Relaxed structures: amorphous SiO2/HfO2 with an oxide layer of 75% Nb and 25% Ce

Each slab has the added oxide between SiO2 below and HfO2 above. Learned potentials melted, quenched and relaxed it. DFT then relaxed only its middle, for up to 12 steps.

A slab (Ce2Hf24Nb6O115Si24), relaxed in r2SCAN:
171
Lattice="10.5 0 0 0 10.5 0 0 0 30" pbc="T T F"
O 3.967 4.629 5.347
O 3.258 1.998 5.583
O 1.226 3.705 5.639
O 4.621 7.228 5.68
Si 2.859 3.557 5.942
O 6.643 5.344 6.01
Si 5.016 5.669 6.094
O 6.356 9.007 6.345
O 9.648 1.973 6.411
O 9.304 4.615 6.39
O 8.404 7.239 6.448
O 3.869 9.921 6.399
Si 10.417 3.417 6.621
Si 4.815 8.59 6.614
O 8.76 9.915 6.572
Si 3.644 0.997 6.829
Si 8.084 5.656 6.775
Si 7.81 8.662 6.977
Si 8.967 0.831 7.359
O 5.014 1.647 7.418
O 2.965 3.715 7.554
O 4.716 5.544 7.672
O 7.546 1.38 7.918
O 2.458 1.23 7.971
O 0.539 3.223 8.14
O 4.599 8.04 8.144
O 2.336 6.853 8.328
O 8.011 5.58 8.404
Si 2.073 2.758 8.506
Si 6.07 1.26 8.565
Si 3.93 6.607 8.57
O 7.625 8.585 8.61
O 9.85 0.458 8.654
O 5.637 10.237 8.933
O 10.43 6.488 9.128
O 0.984 8.976 9.219
Si 1.243 7.367 9.369
Si 8.992 5.893 9.655
Si 6.83 9.405 9.745
O 5.973 2.341 9.75
O 2.574 3.209 9.969
O 3.939 5.748 9.986
Si 9.282 0.764 10.13
O 8.877 2.264 10.436
O 7.935 10.4 10.414
O 9.555 4.694 10.567
O 7.963 6.645 10.635
Si 3.368 4.409 10.765
Si 0.878 9.555 10.817
O 0.153 0.493 10.913
O 1.833 7.232 10.888
O 6.287 8.496 10.952
Si 5.988 2.906 11.262
Si 8.87 3.53 11.418
O 4.636 3.737 11.509
O 7.278 3.833 11.63
O 10.243 8.68 11.641
O 2.246 9.814 11.666
Si 7.013 7.281 11.773
O 2.265 4.881 11.862
O 6.079 1.601 12.226
Si 1.872 6.388 12.289
O 5.821 6.559 12.585
O 9.717 3.28 12.781
O 0.366 6.574 12.933
O 8.19 7.529 12.911
Si 9.818 7.838 12.945
O 8.858 0.451 13.161
Si 2.242 10.301 13.233
O 1.201 1.052 13.37
O 2.966 6.857 13.394
O 6.63 9.54 13.634
Nb 6.953 0.812 13.688
O 3.732 0.056 13.823
Nb 9.99 1.725 13.909
O 1.661 9.071 14.102
Nb 4.85 6.672 14.3
O 9.73 8.509 14.426
O 7.992 2.253 14.65
O 4.955 5.057 14.942
O 5.599 1.292 15.081
Nb 7.895 8.697 15.148
O 6.308 7.5 15.185
Si 4.158 0.521 15.357
Nb 1.797 7.699 15.434
O 10.43 1.604 15.689
O 0.67 6.216 15.669
O 7.711 10.427 15.798
O 2.969 1.453 15.865
O 3.585 7.224 15.885
O 4.513 9.828 16.398
Hf 7.109 2.061 16.535
O 8.488 7.985 16.729
O 5.495 3.127 16.844
O 1.293 8.614 16.865
Hf 1.434 1.707 17.121
Ce 9.741 5.457 17.082
O 8.212 3.669 17.161
O 1.085 3.766 17.192
Ce 4.735 4.869 17.463
Hf 4.702 8.747 18.077
O 5.411 6.8 18.204
O 2.223 10.479 18.282
O 7.042 1.636 18.534
O 2.83 2.364 18.634
O 8.077 6.301 18.584
O 10.435 7.177 18.645
O 6.601 9.247 18.581
O 10.016 9.743 18.635
O 0.013 1.86 18.666
O 2.95 7.901 18.819
Hf 8.433 8.489 18.803
O 3.089 4.999 18.928
Nb 1.243 8.914 18.988
O 9.902 4.421 19.051
Hf 7.967 3.524 19.273
Hf 1.387 3.67 19.274
O 6.122 4.424 19.289
O 4.557 10.084 19.667
Hf 6.384 0.531 20.122
Hf 3.036 0.982 20.107
Hf 9.967 0.748 20.244
Hf 6.6 6.183 20.153
Hf 9.877 6.041 20.343
Hf 2.901 6.446 20.286
O 8.235 10.13 20.304
O 1.269 10.167 20.499
O 1.241 5.152 20.626
O 4.834 1.882 20.695
O 8.403 2.183 20.692
O 4.808 7.111 20.738
O 8.296 7.527 20.677
O 1.25 7.638 20.698
O 1.352 2.26 20.771
O 8.166 4.917 20.773
O 3.039 1.007 22.373
O 6.536 1.009 22.371
O 10.034 1.007 22.368
O 3.038 6.257 22.371
O 6.532 6.258 22.373
O 10.037 6.256 22.369
O 3.04 3.534 22.564
O 6.533 3.535 22.566
O 10.038 3.532 22.564
O 3.039 8.784 22.565
O 6.535 8.786 22.563
O 10.037 8.784 22.564
Hf 1.289 2.418 22.852
Hf 4.786 2.417 22.856
Hf 8.285 2.419 22.853
Hf 1.287 7.67 22.85
Hf 4.787 7.667 22.854
Hf 8.286 7.67 22.853
Hf 3.038 5.004 23.955
Hf 6.536 5.003 23.957
Hf 10.038 5.004 23.952
Hf 3.039 10.253 23.956
Hf 6.537 10.255 23.955
Hf 10.038 10.257 23.953
O 1.283 1.05 24.325
O 4.79 1.048 24.331
O 8.289 1.048 24.328
O 1.284 6.298 24.322
O 4.787 6.297 24.329
O 8.288 6.295 24.323
O 1.29 3.856 24.379
O 4.785 3.854 24.386
O 8.286 3.854 24.379
O 1.289 9.108 24.377
O 4.788 9.105 24.382
O 8.286 9.106 24.379

A slab (Ce2Hf24Nb6O115Si24), relaxed in r2SCAN:
171
Lattice="10.5 0 0 0 10.5 0 0 0 30" pbc="T T F"
O 2.502 4.258 5.357
O 5.231 5.897 5.58
O 10.445 3.09 5.776
Si 3.899 4.96 6.007
O 7.493 2.953 6.201
O 7.966 6.501 6.236
O 4.702 3.563 6.335
Si 1.437 3.488 6.37
Si 9.06 3.06 6.716
Si 6.396 6.218 6.723
O 0.376 6.528 6.749
O 2.119 2.193 7.035
O 3.147 6.063 6.979
Si 6.14 3.351 7.084
Si 9.309 6.097 7.119
O 9.16 4.525 7.36
O 5.918 7.503 7.579
O 9.197 1.808 7.75
O 1.319 4.409 7.73
O 6.425 4.864 7.661
Si 1.668 5.991 7.67
O 5.834 2.175 8.153
O 5.696 10.062 8.318
O 3.481 0.656 8.399
Si 2.323 1.757 8.587
O 9.209 6.753 8.567
Si 6.169 8.598 8.739
Si 5.029 0.92 8.818
O 7.749 8.847 8.93
O 0.892 1.212 9.108
O 1.892 6.64 9.149
Si 9.854 1.72 9.232
O 2.828 2.81 9.712
Si 8.657 7.734 9.685
O 9.78 3.162 9.911
O 9.073 0.636 10.099
O 5.587 8.094 10.21
O 5.284 0.97 10.419
O 9.734 8.614 10.496
O 0.303 5.446 10.658
Si 1.584 6.399 10.724
O 7.774 6.828 10.704
Si 10.352 3.999 11.153
Si 9.432 10.031 11.228
Si 2.63 2.665 11.329
O 5.478 5.648 11.334
O 2.903 5.724 11.323
Si 6.281 7.049 11.28
O 2.623 1.104 11.79
O 1.167 3.247 11.756
O 1.194 7.593 11.751
Nb 6.563 0.783 11.858
O 7.36 2.275 11.956
O 3.884 3.462 11.979
O 8.023 9.967 12.034
Si 4.156 5.067 12.078
O 0.211 10.465 12.109
O 9.152 4.249 12.16
Si 1.666 0.253 12.789
O 6.409 7.616 12.823
O 2.329 9.32 13.184
Si 1.462 7.939 13.316
Si 8.535 4.795 13.523
O 5.804 0.561 13.559
O 4.259 5.459 13.643
O 8.659 6.442 13.579
O 6.976 4.466 13.786
O 1.998 6.546 13.93
O 1.454 1.122 14.12
Si 7.463 7.434 14.057
O 0.329 8.387 14.47
O 1.604 3.727 14.701
O 9.393 4.077 14.663
O 7.881 8.768 14.874
Hf 5.66 4.992 15.132
O 4.086 3.636 15.189
Si 1.388 2.2 15.302
Nb 2.573 5.255 15.276
Ce 6.767 0.277 15.425
O 6.803 6.693 15.422
O 4.295 8.994 15.416
O 7.912 2.054 15.649
Si 9.156 3.066 15.899
O 10.463 2.105 16.016
O 4.209 6.287 16.001
O 2.522 1.823 16.421
O 1.809 6.92 16.371
Nb 0.259 8.303 16.363
Nb 3.568 8.006 16.62
O 5.335 1.421 16.652
O 9.556 6.935 16.659
O 1.981 9.29 16.845
Nb 4.137 2.761 16.866
O 5.689 4.194 17.024
Hf 7.747 7.815 17.004
O 2.524 4.487 17.057
O 6.332 9.33 17.104
O 9.313 9.467 17.068
O 9.072 4.043 17.156
O 7.167 6.293 18.414
O 4.106 8.462 18.529
O 0.331 0.642 18.828
O 7.682 0.616 18.839
O 4.062 3.249 18.801
O 0.354 8.555 18.834
O 4.173 0.584 18.864
O 0.629 3.343 18.91
O 4.043 5.834 18.891
O 0.603 5.852 18.852
Ce 2.245 10.006 18.949
Hf 9.47 4.549 18.989
Hf 5.827 4.741 19.035
O 7.786 8.633 18.968
O 7.547 3.618 19.142
Hf 2.276 4.719 19.116
Hf 5.887 9.983 19.052
Nb 9.316 9.997 19.252
Hf 4.11 2 20.437
Hf 0.556 2.057 20.416
Hf 7.563 2.091 20.404
O 9.186 6.162 20.412
Hf 0.524 7.23 20.366
Hf 4.041 7.241 20.359
Hf 7.497 7.228 20.391
O 5.89 0.916 20.599
O 2.294 0.962 20.592
O 5.834 6.135 20.645
O 2.297 6.176 20.647
O 9.29 0.862 20.696
O 5.756 8.709 20.683
O 5.698 3.444 20.815
O 9.395 3.411 20.824
O 2.373 3.458 20.82
O 2.352 8.663 20.751
O 9.369 8.769 20.848
O 0.565 2.312 22.492
O 4.062 2.312 22.492
O 7.564 2.315 22.491
O 0.566 7.563 22.494
O 4.064 7.563 22.495
O 7.567 7.564 22.494
O 0.571 4.84 22.688
O 4.069 4.839 22.688
O 7.57 4.841 22.686
O 0.569 10.088 22.688
O 4.068 10.088 22.688
O 7.569 10.09 22.685
Hf 2.319 3.724 22.978
Hf 5.819 3.726 22.975
Hf 9.319 3.726 22.976
Hf 2.318 8.975 22.979
Hf 5.818 8.976 22.977
Hf 9.318 8.976 22.978
Hf 0.569 1.061 24.076
Hf 4.069 1.062 24.076
Hf 7.57 1.062 24.074
Hf 0.571 6.311 24.078
Hf 4.071 6.309 24.078
Hf 7.571 6.31 24.077
O 5.816 2.356 24.447
O 9.316 2.356 24.447
O 5.817 7.605 24.449
O 2.315 2.354 24.451
O 2.322 5.162 24.503
O 5.822 5.164 24.502
O 9.32 5.164 24.501
O 2.316 7.604 24.453
O 9.319 7.605 24.451
O 2.32 10.413 24.502
O 5.821 10.414 24.501
O 9.319 10.414 24.501

A slab (Ce2Hf24Nb6O115Si24), relaxed in r2SCAN:
171
Lattice="10.5 0 0 0 10.5 0 0 0 30" pbc="T T F"
O 4.016 4.548 5.425
O 1.372 5.433 5.545
O 9.2 5.596 5.497
O 5.059 8.904 5.506
O 6.581 5.103 5.631
O 3.246 7.139 5.605
O 7.426 7.683 5.67
O 7.062 10.428 5.743
O 5.934 2.507 5.789
O 8.515 2.015 5.892
O 2.529 9.743 5.883
Si 2.9 5.617 6.013
O 0.161 3.307 6.065
Si 5.436 4.038 6.097
Si 7.759 6.128 6.079
O 0.315 0.647 6.195
Si 0.003 4.905 6.218
Si 3.629 8.592 6.177
Si 6.535 8.962 6.172
Si 7.073 1.446 6.323
Si 9.963 1.967 6.595
Si 1.467 10.311 6.968
O 2.956 5.472 7.638
O 5.168 4.098 7.712
O 7.894 6.068 7.691
O 0.84 8.974 7.687
O 10.377 5.223 7.817
O 3.792 8.636 7.813
O 6.391 8.9 7.811
O 7.075 1.338 7.941
O 2.117 0.875 8.042
O 9.82 1.981 8.215
O 5.305 6.587 8.171
Si 4.356 5.309 8.436
O 4.625 1.343 8.521
Si 5.158 8.145 8.554
O 9.119 9.923 8.613
Si 9.157 5.873 8.67
Si 10.261 8.807 8.9
O 9.607 7.354 9.037
Si 3.081 1.575 9.088
O 2.711 3.145 9.1
Si 8.907 0.902 9.237
Si 6.207 1.721 9.25
O 8.669 4.875 9.837
O 6.483 3.2 9.978
O 3.962 5.203 9.988
O 7.412 0.919 10.102
O 5.194 8.526 10.111
Si 2.691 4.24 10.306
O 0.388 8.951 10.389
O 1.244 4.884 10.508
O 9.865 0.955 10.555
O 2.783 1.075 10.619
Si 7.673 4.024 10.807
O 8.791 3.097 11.628
O 3.072 3.465 11.695
Si 0.163 8.055 11.709
Si 5.427 8.472 11.73
O 7.048 5.096 11.841
O 9.472 6.927 11.84
Si 9.783 1.811 11.886
Si 2.443 1.988 11.935
O 1.477 7.144 11.979
O 0.824 2.37 12.123
O 6.931 7.96 12.095
O 4.386 7.411 12.357
O 5.159 9.948 12.405
Ce 0.328 5.025 12.46
Nb 7.744 6.471 13.049
O 10.477 9.027 12.98
O 9.36 1.045 13.232
O 3.11 1.339 13.222
Hf 2.817 7.263 13.52
O 9.005 5.128 13.67
O 1.796 5.35 13.893
O 3.089 9.198 14.028
Nb 4.338 0.058 14.06
O 5.839 1.437 14.508
O 6.615 6.424 14.531
Si 10.289 8.467 14.511
O 8.942 7.566 14.661
Si 9.881 0.879 14.768
O 0.717 1.778 14.925
O 1.08 7.552 14.873
O 5.565 9.179 15.046
O 3.777 6.498 15.164
O 10.15 9.877 15.31
O 8.702 1.485 15.684
O 3.57 0.882 15.8
Nb 6.947 2.141 15.811
Nb 5.325 7.555 15.818
O 7.254 3.954 15.917
Hf 1.674 5.744 16.041
Nb 2.188 2.065 16.098
O 2.595 3.852 16.102
O 10.359 4.966 16.055
Ce 8.506 5.78 16.291
O 6.77 7.236 17.109
O 4.081 8.066 17.09
O 6.553 1.648 17.522
O 1.092 7.016 17.46
O 1.414 1.696 17.71
O 8.956 6.558 18.545
O 9.069 3.901 18.738
O 1.544 4.26 18.68
O 6.032 4.043 18.762
O 5.678 9.309 18.923
O 9.169 1.388 19.013
Hf 3.855 8.145 19.029
O 9.077 9.008 18.957
O 2.037 9.404 18.956
Hf 0.284 2.731 19.072
Hf 7.437 2.66 19.096
Hf 0.369 7.802 19.102
Hf 7.26 7.808 19.14
O 5.267 6.792 19.431
O 2.482 6.894 19.707
O 3.728 1.024 20.201
Hf 9.049 5.26 20.32
O 0.77 1.238 20.432
O 7.093 1.185 20.423
Hf 1.989 5.12 20.376
Hf 5.663 5.068 20.357
Hf 9.063 10.407 20.372
Nb 2.169 0.02 20.469
O 0.194 6.395 20.516
Hf 5.526 10.496 20.476
O 7.403 6.398 20.577
O 3.821 4.281 20.836
O 0.255 3.833 20.876
O 7.424 3.844 20.892
O 3.839 9.116 20.925
O 0.331 9.216 20.879
O 7.346 9.163 20.872
O 2.084 5.067 22.532
O 5.586 5.068 22.531
O 9.084 5.067 22.53
O 2.083 10.319 22.543
O 5.585 10.318 22.541
O 9.082 10.319 22.546
O 2.084 2.538 22.73
O 5.581 2.539 22.731
O 9.082 2.54 22.732
O 2.084 7.793 22.735
O 5.582 7.792 22.735
O 9.084 7.792 22.736
Hf 0.334 3.653 23.013
Hf 3.833 3.652 23.015
Hf 7.332 3.654 23.013
Hf 0.334 8.906 23.028
Hf 3.834 8.905 23.026
Hf 7.333 8.906 23.026
Hf 2.083 1.069 24.125
Hf 5.582 1.067 24.125
Hf 9.082 1.071 24.127
Hf 2.083 6.314 24.118
Hf 5.582 6.315 24.118
Hf 9.082 6.313 24.118
O 0.333 2.215 24.542
O 3.831 2.213 24.546
O 7.331 2.215 24.544
O 0.333 5.019 24.488
O 3.834 5.018 24.488
O 7.335 5.02 24.488
O 0.333 7.459 24.547
O 3.832 7.459 24.547
O 7.331 7.46 24.546
O 0.334 10.273 24.503
O 3.837 10.271 24.5
O 7.331 10.272 24.502

A slab (Ce2Hf24Nb6O115Si24), relaxed in r2SCAN:
171
Lattice="10.5 0 0 0 10.5 0 0 0 30" pbc="T T F"
O 6.726 3.791 5.309
O 4.233 2.712 5.379
O 1.91 1.123 5.768
O 9.252 4.657 5.805
Si 5.255 3.833 5.994
O 4.84 5.424 5.973
O 0.233 6.815 6.122
O 0.331 9.541 6.144
Si 3.357 1.663 6.295
Si 7.985 3.82 6.337
O 4.16 0.255 6.523
O 8.543 8.26 6.597
O 8.288 2.269 6.655
Si 10.364 5.351 6.76
Si 10.164 8.204 6.757
Si 1.011 0.326 6.87
O 1.026 4.237 6.903
O 6.202 9.382 6.996
O 4.175 7.852 7.129
Si 4.406 6.244 7.338
Si 4.647 9.438 7.376
O 10.489 1.35 7.575
O 2.946 2.609 7.576
O 5.408 3.419 7.59
O 7.623 4.59 7.727
O 3.037 5.492 7.729
Si 7.622 9.087 7.65
Si 8.918 1.454 7.893
Si 2.288 4.052 7.904
O 8.337 10.475 7.987
O 1.908 10.267 8.094
O 9.9 5.67 8.292
O 10.433 8.205 8.371
O 5.475 5.844 8.547
Si 6.268 4.406 8.58
O 4.267 9.809 8.917
O 7.386 8.302 9.036
O 8.599 2.178 9.291
Si 10.288 6.881 9.298
Si 2.805 10.299 9.415
O 2.007 4.004 9.508
O 1.256 6.468 9.895
O 6.598 3.827 10.031
O 2.821 1.217 10.196
Si 7.828 2.87 10.502
O 2.54 9.123 10.501
Si 1.834 5.156 10.636
Si 6.82 8.451 10.607
O 9.48 7.08 10.665
O 5.234 8.645 11.042
O 7.7 9.747 11.016
O 9.005 3.669 11.193
O 3.196 5.595 11.425
O 7.202 1.788 11.496
O 7.216 7.183 11.578
Si 3.737 9.049 11.615
Si 2.831 1.335 11.839
O 0.869 4.577 11.798
Si 7.769 0.409 12.12
Si 8.748 6.9 12.098
O 3.749 0.036 12.286
O 1.283 1.132 12.283
Si 9.947 4.134 12.395
O 3.334 2.729 12.477
O 9.261 0.575 12.686
O 3.192 7.948 12.674
O 9.151 5.494 12.839
Si 3.469 6.358 12.83
O 6.708 0.005 13.242
Si 0.071 1.274 13.324
O 5.032 6.291 13.294
O 9.052 7.993 13.271
O 10.174 2.897 13.461
O 2.684 5.655 14.085
O 4.879 1.684 14.302
Ce 3.823 3.554 14.434
O 0.521 0.36 14.633
Nb 5.662 7.643 14.609
O 4.619 9.26 14.704
O 7.309 6.447 14.783
Nb 5.833 0.22 14.887
Nb 8.899 7.685 15.19
O 7.053 8.908 15.235
O 1.962 2.646 15.262
O 10.378 6.637 15.33
O 7.493 1.451 15.452
O 5.901 3.93 15.789
O 5.044 6.844 16.08
O 1.802 8.438 16.225
Nb 0.922 10.037 16.344
Ce 1.884 6.158 16.354
O 9.649 9.013 16.427
O 3.358 4.517 16.571
Hf 6.758 5.634 16.625
O 5.357 1.021 16.708
Nb 6.753 2.458 16.748
Nb 1.163 2.632 16.907
O 10.327 1.271 17.003
O 0.394 4.315 16.971
O 8.267 6.985 17.038
O 2.391 0.536 17.099
O 7.993 4.168 17.275
O 7.675 1.877 18.316
O 2.508 2.839 18.349
O 5.698 5.673 18.37
O 2.805 6.184 18.404
O 0.263 6.398 18.421
Hf 4.045 0.96 18.46
O 5.222 2.772 18.491
Hf 9.426 8.008 18.47
O 0.328 9.711 18.497
Hf 3.931 4.531 18.668
O 5.032 9.827 18.685
Hf 9.427 4.713 18.777
O 10.306 2.755 18.943
Hf 9.294 0.818 19.044
O 8.145 9.492 18.985
O 8.401 6.536 19.478
O 2.56 0.863 19.94
O 7.854 4.195 20.027
Hf 6.626 2.612 20.131
Hf 1.556 6.344 20.09
Hf 6.426 9.793 20.084
Hf 1.409 2.748 20.177
Hf 6.611 6.028 20.165
Hf 1.499 9.616 20.225
O 2.617 4.455 20.269
O 2.611 8.039 20.298
O 7.854 0.988 20.523
O 0.104 4.627 20.537
O 0.014 8.021 20.51
O 0.09 0.89 20.624
O 5.244 1.032 20.55
O 5.289 4.424 20.584
O 5.849 7.9 20.555
O 1.229 2.719 22.248
O 6.479 2.721 22.248
O 1.227 6.209 22.25
O 6.478 6.211 22.25
O 1.225 9.71 22.246
O 6.475 9.715 22.244
O 3.952 2.711 22.448
O 9.2 2.713 22.442
O 3.949 6.209 22.449
O 9.2 6.212 22.446
O 3.947 9.707 22.442
O 9.198 9.713 22.436
Hf 5.061 0.959 22.73
Hf 10.313 0.963 22.728
Hf 5.066 4.461 22.736
Hf 10.316 4.462 22.732
Hf 5.061 7.959 22.732
Hf 10.312 7.962 22.729
Hf 2.477 2.709 23.835
Hf 7.727 2.711 23.832
Hf 2.476 6.207 23.837
Hf 7.727 6.212 23.835
Hf 2.474 9.705 23.833
Hf 7.726 9.711 23.828
O 1.179 0.963 24.202
O 6.43 0.965 24.201
O 1.182 4.462 24.21
O 6.433 4.464 24.211
O 1.179 7.958 24.205
O 6.431 7.966 24.203
O 3.619 0.954 24.255
O 8.871 0.959 24.253
O 3.625 4.457 24.262
O 8.875 4.46 24.256
O 3.62 7.959 24.26
O 8.872 7.965 24.254

A slab (Ce2Hf24Nb6O115Si24), relaxed in r2SCAN:
171
Lattice="10.5 0 0 0 10.5 0 0 0 30" pbc="T T F"
O 2.177 1.953 5.188
O 4.917 3.121 5.45
O 10.025 1.533 5.606
O 7.594 2.522 5.702
O 1.139 9.95 5.708
O 7.888 10.375 5.835
Si 1.027 1.058 5.966
Si 3.613 2.255 5.961
O 4.228 0.771 6.135
O 7.317 7.693 6.232
Si 8.544 1.323 6.251
Si 6.32 3.353 6.287
O 6.665 4.953 6.294
O 0.892 7.412 6.447
O 9.104 5.886 6.567
O 3.289 8.769 6.586
O 0.946 4.78 6.789
Si 1.653 8.799 6.755
Si 7.343 9.203 6.835
Si 7.544 6.204 6.874
Si 0.102 6.146 7.096
Si 4.272 9.977 7.104
O 5.803 9.532 7.227
O 3.107 3.1 7.261
O 1.308 1.248 7.572
O 6.145 2.661 7.765
Si 2.081 4.221 7.796
O 8.712 1.345 7.895
O 8.376 9.32 8.115
O 3.034 5.487 8.152
O 1.35 9.315 8.297
O 3.615 0.023 8.489
O 7.179 6.339 8.453
Si 2.012 0.276 8.683
O 10.498 6.438 8.676
Si 8.544 0.18 9.019
O 4.831 7.064 9.108
Si 5.823 2.965 9.348
Si 4.067 5.662 9.327
O 1.639 3.842 9.361
O 5.03 4.367 9.387
Si 6.349 7.076 9.64
O 7.301 0.491 9.97
O 9.773 10.28 9.968
O 1.653 0.873 10.111
O 4.944 1.803 10.118
O 7.239 3.179 10.091
O 6.666 8.559 10.175
Si 10.11 6.192 10.253
O 8.903 5.123 10.434
O 3.171 5.731 10.64
Si 2.022 4.594 10.805
O 9.778 7.677 10.855
O 6.426 6.199 10.961
Si 7.001 9.845 11.068
Si 8.201 3.86 11.184
O 0.746 5.518 11.18
Si 9.837 9.248 11.224
Si 4.702 1.215 11.635
Si 1.655 0.548 11.695
O 9.201 2.728 11.79
O 0.734 9.683 11.945
O 3.268 0.473 11.975
O 2.577 3.623 11.971
O 8.355 9.568 11.979
O 5.83 10.483 11.997
Si 6.229 5.579 12.409
O 7.316 4.357 12.463
O 0.94 1.655 12.622
O 5.007 2.404 12.636
O 4.708 5.135 12.656
Si 10.114 2.478 13.13
Nb 3.786 3.751 13.554
O 6.631 6.551 13.614
O 10.438 3.95 13.729
O 9.453 1.528 14.275
O 2.392 4.493 14.528
Ce 7.022 0.135 14.606
O 1.307 6.861 14.628
O 3.7 2.006 14.674
O 5.482 4.275 14.997
Nb 0.521 5.225 15.058
O 8.93 5.762 15.124
O 8.915 9.605 15.071
O 1.844 9.87 15.071
O 4.753 9.797 15.165
Nb 7.035 5.527 15.251
O 6.416 1.734 15.456
Hf 0.014 0.378 15.725
Nb 3.31 0.504 15.653
O 1.615 1.643 16.174
O 6.595 7.017 16.203
Hf 1.828 7.957 16.342
O 3.747 7.087 16.43
O 6.8 9.411 16.495
O 0.67 4.063 16.64
O 0.228 6.527 16.729
Ce 8.757 8.081 16.655
Hf 5.54 3.08 16.832
O 3.564 4.015 16.911
O 7.212 4.4 16.851
Nb 5.076 8.606 16.937
O 0.206 9.104 16.895
O 3.288 9.488 17.206
O 3.88 1.523 17.343
O 9.987 1.033 17.442
Nb 2.147 2.947 17.533
O 6.782 2.081 18.054
Hf 3.709 5.727 18.243
Hf 0.086 5.375 18.434
O 8.637 6.62 18.386
O 1.999 7.233 18.361
O 5.243 7.227 18.368
O 5.318 4.44 18.554
O 8.547 9.446 18.628
O 5.343 9.745 18.587
O 1.956 4.578 18.735
O 9.215 4.071 18.892
Hf 7.354 4.683 18.911
Hf 10.203 0.138 19.221
O 2.062 2.017 19.197
Hf 3.505 0.318 19.285
Hf 6.924 0.602 19.337
O 1.638 9.979 19.267
O 8.749 1.415 19.802
O 5.126 1.473 19.869
Hf 8.588 7.823 20.094
O 3.676 6.239 20.238
O 0.13 6.261 20.247
Hf 5.263 7.953 20.226
Hf 1.7 8.06 20.162
O 7.024 6.215 20.277
O 10.306 8.817 20.383
O 3.576 8.969 20.379
O 6.972 8.939 20.534
O 7.081 3.643 20.866
O 0.075 3.546 21.19
O 3.56 3.534 21.205
O 0.144 1.011 21.346
O 3.289 0.949 21.361
O 7.002 1.137 21.452
Hf 8.874 2.495 21.545
Hf 1.811 2.546 21.588
Hf 5.298 2.562 21.591
O 1.783 6.997 21.996
O 5.285 6.996 21.99
O 8.797 6.993 21.995
Hf 0.055 5.459 22.194
Hf 3.555 5.463 22.193
Hf 7.059 5.46 22.192
O 1.804 4.474 22.691
O 5.305 4.476 22.69
O 8.803 4.47 22.7
O 1.788 9.567 22.672
O 5.293 9.569 22.661
O 8.788 9.563 22.675
Hf 0.034 0.166 23.22
Hf 3.535 0.168 23.209
Hf 7.036 0.168 23.221
O 1.793 1.504 23.375
O 5.292 1.504 23.377
O 8.795 1.5 23.393
Hf 1.79 7.899 23.801
Hf 5.291 7.904 23.796
Hf 8.794 7.896 23.803
O 0.045 6.645 23.939
O 3.544 6.649 23.933
O 7.045 6.651 23.93
O 0.04 9.086 24.521
O 3.546 9.09 24.513
O 7.034 9.089 24.521
